Relaxed structures from a DFT study of these cases:
- Ni in place of one Ta atom 0.8 Å below the Si-terminated TaSi2(10-12) surface
- Ni in place of one Ta atom 1.2 Å below the Si-terminated TaSi2(10-12) surface
- Ni in place of one Ta atom 3.3 Å below the Si-terminated TaSi2(10-12) surface
- Ni in place of one Ta atom 4.2 Å below the Si-terminated TaSi2(10-12) surface

They can include metastable forms, forms that only their symmetry keeps from distorting, and reference structures, such as a clean host or a free molecule. Many lattices were held, and may come from another functional. Learned potentials proposed many of the starting structures, and made any amorphous part.

A slab (1 Ni, 52 Si and 23 Ta atoms), relaxed in rev-vdW-DF2 with the first 24 atoms held:
76
Lattice="9.6002 0 0 0 10.607 0 0 0 23.9" pbc="T T F"
Si 1.147 6.573 5.538
Si 5.947 6.573 5.538
Si 3.547 10.157 5.5
Si 8.347 10.157 5.5
Si 2.4 2.47 5.988
Si 7.2 2.47 5.988
Si 3.654 5.536 6.361
Si 8.454 5.536 6.361
Ta 1.2 9.047 6.38
Ta 6 9.047 6.38
Ta 0 1.433 6.81
Ta 4.8 1.433 6.81
Ta 1.2 4.425 7.24
Ta 6 4.425 7.24
Si 3.654 7.937 7.259
Si 8.454 7.937 7.259
Si 2.4 0.395 7.632
Si 7.2 0.395 7.632
Si 3.547 3.315 8.12
Si 8.347 3.315 8.12
Si 1.147 6.899 8.082
Si 5.947 6.899 8.082
Si 0 9.819 8.569
Si 4.8 9.819 8.569
Si 1.257 2.265 8.927
Si 6.055 2.264 8.924
Ta 3.592 5.793 8.98
Ta 8.401 5.79 8.989
Ta 2.394 8.767 9.417
Ta 7.189 8.775 9.41
Ta 3.594 1.16 9.83
Ta 8.396 1.152 9.827
Si 1.254 4.672 9.817
Si 6.045 4.668 9.822
Si 0.009 7.762 10.25
Si 4.793 7.758 10.228
Si 1.14 0.04 10.71
Si 5.923 0.047 10.713
Si 8.345 3.649 10.681
Si 3.552 3.652 10.667
Si 7.157 6.577 11.139
Si 2.373 6.608 11.157
Ta 1.202 2.542 11.549
Ta 6.004 2.535 11.535
Si 3.633 9.632 11.572
Si 8.431 9.632 11.559
Ta 0.003 5.567 11.919
Ta 4.799 5.556 11.959
Si 3.663 1.43 12.429
Si 8.464 1.435 12.423
Ta 5.985 8.512 12.447
Ta 1.117 8.506 12.553
Si 2.399 4.495 12.764
Si 7.175 4.489 12.792
Si 1.143 0.446 13.234
Si 5.947 0.391 13.291
Si 3.481 7.408 13.338
Si 8.255 7.368 13.283
Si 4.807 3.275 13.79
Si 9.576 3.355 13.784
Ta 3.575 9.903 14.143
Ta 8.343 9.883 14.114
Si 1.264 6.312 14.195
Si 5.963 6.41 14.22
Ta 2.377 2.347 14.475
Ta 7.201 2.294 14.492
Ni 8.409 5.255 14.556
Ta 3.615 5.224 14.908
Si 5.997 9.111 15.149
Si 1.207 9.617 15.256
Si 4.933 1.198 15.379
Si 0.024 1.308 15.364
Si 9.338 7.71 15.447
Si 6.095 4.35 15.639
Si 1.178 4.347 15.715
Si 4.128 7.671 15.697

A slab (1 Ni, 52 Si and 23 Ta atoms), relaxed in rev-vdW-DF2 with the first 24 atoms held:
76
Lattice="9.6002 0 0 0 10.607 0 0 0 23.9" pbc="T T F"
Si 1.147 6.573 5.538
Si 5.947 6.573 5.538
Si 3.547 10.157 5.5
Si 8.347 10.157 5.5
Si 2.4 2.47 5.988
Si 7.2 2.47 5.988
Si 3.654 5.536 6.361
Si 8.454 5.536 6.361
Ta 1.2 9.047 6.38
Ta 6 9.047 6.38
Ta 0 1.433 6.81
Ta 4.8 1.433 6.81
Ta 1.2 4.425 7.24
Ta 6 4.425 7.24
Si 3.654 7.937 7.259
Si 8.454 7.937 7.259
Si 2.4 0.395 7.632
Si 7.2 0.395 7.632
Si 3.547 3.315 8.12
Si 8.347 3.315 8.12
Si 1.147 6.899 8.082
Si 5.947 6.899 8.082
Si 0 9.819 8.569
Si 4.8 9.819 8.569
Si 1.254 2.262 8.933
Si 6.052 2.262 8.929
Ta 3.596 5.783 8.974
Ta 8.398 5.783 8.99
Ta 2.393 8.771 9.42
Ta 7.187 8.773 9.411
Ta 3.594 1.159 9.829
Ta 8.395 1.16 9.823
Si 1.252 4.665 9.816
Si 6.047 4.66 9.826
Si 4.791 7.755 10.215
Si 9.596 7.754 10.211
Si 1.136 0.058 10.721
Si 5.926 0.052 10.721
Si 3.546 3.649 10.681
Si 8.343 3.647 10.696
Si 2.389 6.582 11.14
Si 7.171 6.565 11.156
Ta 6.001 2.534 11.547
Si 8.444 9.645 11.546
Ta 1.19 2.542 11.563
Si 3.645 9.636 11.569
Ta 0.012 5.582 11.917
Ta 4.81 5.546 11.967
Si 3.641 1.434 12.431
Si 8.455 1.423 12.422
Ta 1.163 8.518 12.423
Ta 5.983 8.504 12.423
Si 2.373 4.519 12.773
Si 7.194 4.493 12.828
Si 8.328 7.43 13.239
Si 5.941 0.359 13.332
Si 3.514 7.404 13.284
Si 1.163 0.363 13.358
Si 4.786 3.278 13.78
Si 9.552 3.328 13.8
Ta 8.348 9.87 14.114
Si 1.209 6.435 14.243
Ta 3.551 9.862 14.156
Si 5.954 6.414 14.253
Ta 7.178 2.286 14.501
Ta 2.358 2.362 14.48
Ni 8.508 5.345 14.574
Ta 3.591 5.243 14.909
Si 1.118 8.944 15.098
Si 6.02 8.893 15.096
Si 4.847 1.236 15.347
Si 0.012 1.317 15.335
Si 6.005 4.304 15.671
Si 1.157 4.411 15.677
Si 8.714 7.555 15.709
Si 3.897 7.687 15.692

A slab (1 Ni, 52 Si and 23 Ta atoms), relaxed in rev-vdW-DF2 with the first 24 atoms held:
76
Lattice="9.6002 0 0 0 10.607 0 0 0 23.9" pbc="T T F"
Si 1.147 6.573 5.538
Si 5.947 6.573 5.538
Si 3.547 10.157 5.5
Si 8.347 10.157 5.5
Si 2.4 2.47 5.988
Si 7.2 2.47 5.988
Si 3.654 5.536 6.361
Si 8.454 5.536 6.361
Ta 1.2 9.047 6.38
Ta 6 9.047 6.38
Ta 0 1.433 6.81
Ta 4.8 1.433 6.81
Ta 1.2 4.425 7.24
Ta 6 4.425 7.24
Si 3.654 7.937 7.259
Si 8.454 7.937 7.259
Si 2.4 0.395 7.632
Si 7.2 0.395 7.632
Si 3.547 3.315 8.12
Si 8.347 3.315 8.12
Si 1.147 6.899 8.082
Si 5.947 6.899 8.082
Si 0 9.819 8.569
Si 4.8 9.819 8.569
Si 1.251 2.264 8.937
Si 6.051 2.261 8.907
Ta 3.585 5.79 8.979
Ta 8.389 5.788 8.974
Ta 2.391 8.771 9.414
Ta 7.194 8.767 9.418
Ta 3.603 1.166 9.83
Si 1.239 4.678 9.824
Si 6.038 4.677 9.816
Ta 8.386 1.154 9.853
Si 9.596 7.741 10.229
Si 4.798 7.753 10.218
Si 5.942 0.047 10.717
Si 1.127 0.055 10.703
Si 8.338 3.639 10.699
Si 3.528 3.654 10.684
Si 2.373 6.569 11.152
Si 7.19 6.563 11.163
Ta 5.968 2.541 11.466
Ta 1.165 2.547 11.573
Si 3.668 9.633 11.566
Si 8.459 9.616 11.576
Ta 0.007 5.537 11.975
Ta 4.805 5.554 11.958
Si 3.668 1.436 12.419
Ta 1.203 8.522 12.414
Ta 5.99 8.515 12.407
Si 8.416 1.42 12.504
Si 2.38 4.506 12.806
Si 7.181 4.502 12.783
Si 1.185 0.386 13.242
Si 6.032 0.39 13.313
Si 3.537 7.426 13.275
Si 8.345 7.4 13.317
Si 4.821 3.309 13.712
Si 9.579 3.228 13.84
Ni 7.001 2.407 14.132
Ta 3.601 9.906 14.155
Ta 8.438 9.872 14.171
Si 1.215 6.389 14.288
Si 6.011 6.418 14.269
Ta 2.442 2.295 14.497
Ta 3.659 5.231 14.908
Ta 8.423 5.237 14.929
Si 6.043 8.959 15.04
Si 1.242 8.931 15.065
Si 4.94 1.355 15.296
Si 0.523 0.831 15.504
Si 1.207 4.339 15.74
Si 6.067 4.351 15.704
Si 8.86 7.634 15.719
Si 3.927 7.68 15.673

A slab (1 Ni, 52 Si and 23 Ta atoms), relaxed in rev-vdW-DF2 with the first 24 atoms held:
76
Lattice="9.6002 0 0 0 10.607 0 0 0 23.9" pbc="T T F"
Si 1.147 6.573 5.538
Si 5.947 6.573 5.538
Si 3.547 10.157 5.5
Si 8.347 10.157 5.5
Si 2.4 2.47 5.988
Si 7.2 2.47 5.988
Si 3.654 5.536 6.361
Si 8.454 5.536 6.361
Ta 1.2 9.047 6.38
Ta 6 9.047 6.38
Ta 0 1.433 6.81
Ta 4.8 1.433 6.81
Ta 1.2 4.425 7.24
Ta 6 4.425 7.24
Si 3.654 7.937 7.259
Si 8.454 7.937 7.259
Si 2.4 0.395 7.632
Si 7.2 0.395 7.632
Si 3.547 3.315 8.12
Si 8.347 3.315 8.12
Si 1.147 6.899 8.082
Si 5.947 6.899 8.082
Si 0 9.819 8.569
Si 4.8 9.819 8.569
Si 1.252 2.26 8.932
Si 6.047 2.261 8.935
Ta 3.589 5.781 8.97
Ta 8.373 5.789 8.986
Ta 2.404 8.759 9.436
Ta 7.183 8.788 9.373
Ta 3.596 1.151 9.841
Ta 8.397 1.162 9.825
Si 1.231 4.667 9.826
Si 6.036 4.656 9.824
Si 9.565 7.762 10.21
Si 4.837 7.735 10.252
Si 1.137 0.059 10.724
Si 5.951 0.058 10.705
Si 3.53 3.648 10.686
Si 8.336 3.653 10.681
Si 2.378 6.56 11.144
Si 7.102 6.623 11.148
Ta 1.19 2.543 11.544
Si 8.459 9.66 11.535
Ta 5.997 2.52 11.563
Si 3.656 9.633 11.563
Ta 4.775 5.521 11.97
Ta 9.551 5.589 11.958
Ni 6.061 8.649 12.126
Si 3.649 1.426 12.436
Si 8.456 1.447 12.422
Ta 1.169 8.514 12.394
Si 2.346 4.509 12.792
Si 7.167 4.517 12.771
Si 1.166 0.351 13.336
Si 3.429 7.363 13.294
Si 8.31 7.437 13.266
Si 5.953 0.303 13.38
Si 4.781 3.283 13.791
Si 9.584 3.27 13.805
Ta 3.551 9.867 14.141
Ta 8.365 9.872 14.118
Si 5.952 6.324 14.344
Si 1.157 6.454 14.303
Ta 2.38 2.297 14.489
Ta 7.174 2.311 14.479
Si 6.011 8.749 14.643
Ta 3.579 5.245 14.924
Ta 8.376 5.256 14.89
Si 1.174 8.883 15.061
Si 0.031 1.241 15.324
Si 4.828 1.327 15.326
Si 5.943 4.301 15.742
Si 1.153 4.369 15.685
Si 3.877 7.727 15.653
Si 8.664 7.706 15.684

A slab (1 Ni, 52 Si and 23 Ta atoms), relaxed in rev-vdW-DF2 with the first 24 atoms held:
76
Lattice="9.6002 0 0 0 10.607 0 0 0 23.9" pbc="T T F"
Si 1.147 6.573 5.538
Si 5.947 6.573 5.538
Si 3.547 10.157 5.5
Si 8.347 10.157 5.5
Si 2.4 2.47 5.988
Si 7.2 2.47 5.988
Si 3.654 5.536 6.361
Si 8.454 5.536 6.361
Ta 1.2 9.047 6.38
Ta 6 9.047 6.38
Ta 0 1.433 6.81
Ta 4.8 1.433 6.81
Ta 1.2 4.425 7.24
Ta 6 4.425 7.24
Si 3.654 7.937 7.259
Si 8.454 7.937 7.259
Si 2.4 0.395 7.632
Si 7.2 0.395 7.632
Si 3.547 3.315 8.12
Si 8.347 3.315 8.12
Si 1.147 6.899 8.082
Si 5.947 6.899 8.082
Si 0 9.819 8.569
Si 4.8 9.819 8.569
Si 1.254 2.264 8.928
Si 6.057 2.24 8.961
Ta 3.585 5.794 8.973
Ta 8.384 5.774 8.982
Ta 2.387 8.777 9.407
Ta 7.184 8.779 9.403
Ta 3.605 1.175 9.836
Ta 8.407 1.161 9.813
Si 1.24 4.672 9.822
Si 6.03 4.701 9.823
Si 4.792 7.769 10.199
Si 9.584 7.758 10.203
Si 1.146 0.07 10.714
Si 5.961 0.147 10.716
Si 8.335 3.631 10.682
Si 3.532 3.682 10.671
Si 2.367 6.586 11.142
Si 7.179 6.584 11.139
Ta 1.205 2.559 11.546
Ni 5.91 2.712 11.463
Si 3.656 9.646 11.534
Si 8.441 9.652 11.545
Ta 9.574 5.542 11.964
Ta 4.803 5.608 11.952
Si 3.636 1.444 12.393
Si 8.52 1.415 12.445
Ta 1.174 8.525 12.389
Ta 5.983 8.555 12.373
Si 2.398 4.536 12.765
Si 7.131 4.481 12.761
Si 1.185 0.37 13.339
Si 3.512 7.43 13.263
Si 8.32 7.418 13.262
Si 6.025 0.294 13.46
Si 4.855 3.343 13.707
Si 0.012 3.313 13.773
Ta 3.589 9.9 14.088
Ta 8.413 9.867 14.133
Si 1.194 6.453 14.282
Si 6.004 6.453 14.272
Ta 2.433 2.355 14.441
Ta 7.211 2.33 14.471
Ta 3.618 5.275 14.898
Ta 8.404 5.264 14.897
Si 1.237 8.904 15.036
Si 6.043 8.873 15.046
Si 0.06 1.328 15.322
Si 4.838 1.385 15.276
Si 1.198 4.379 15.688
Si 5.968 4.36 15.674
Si 3.89 7.721 15.658
Si 8.728 7.684 15.659
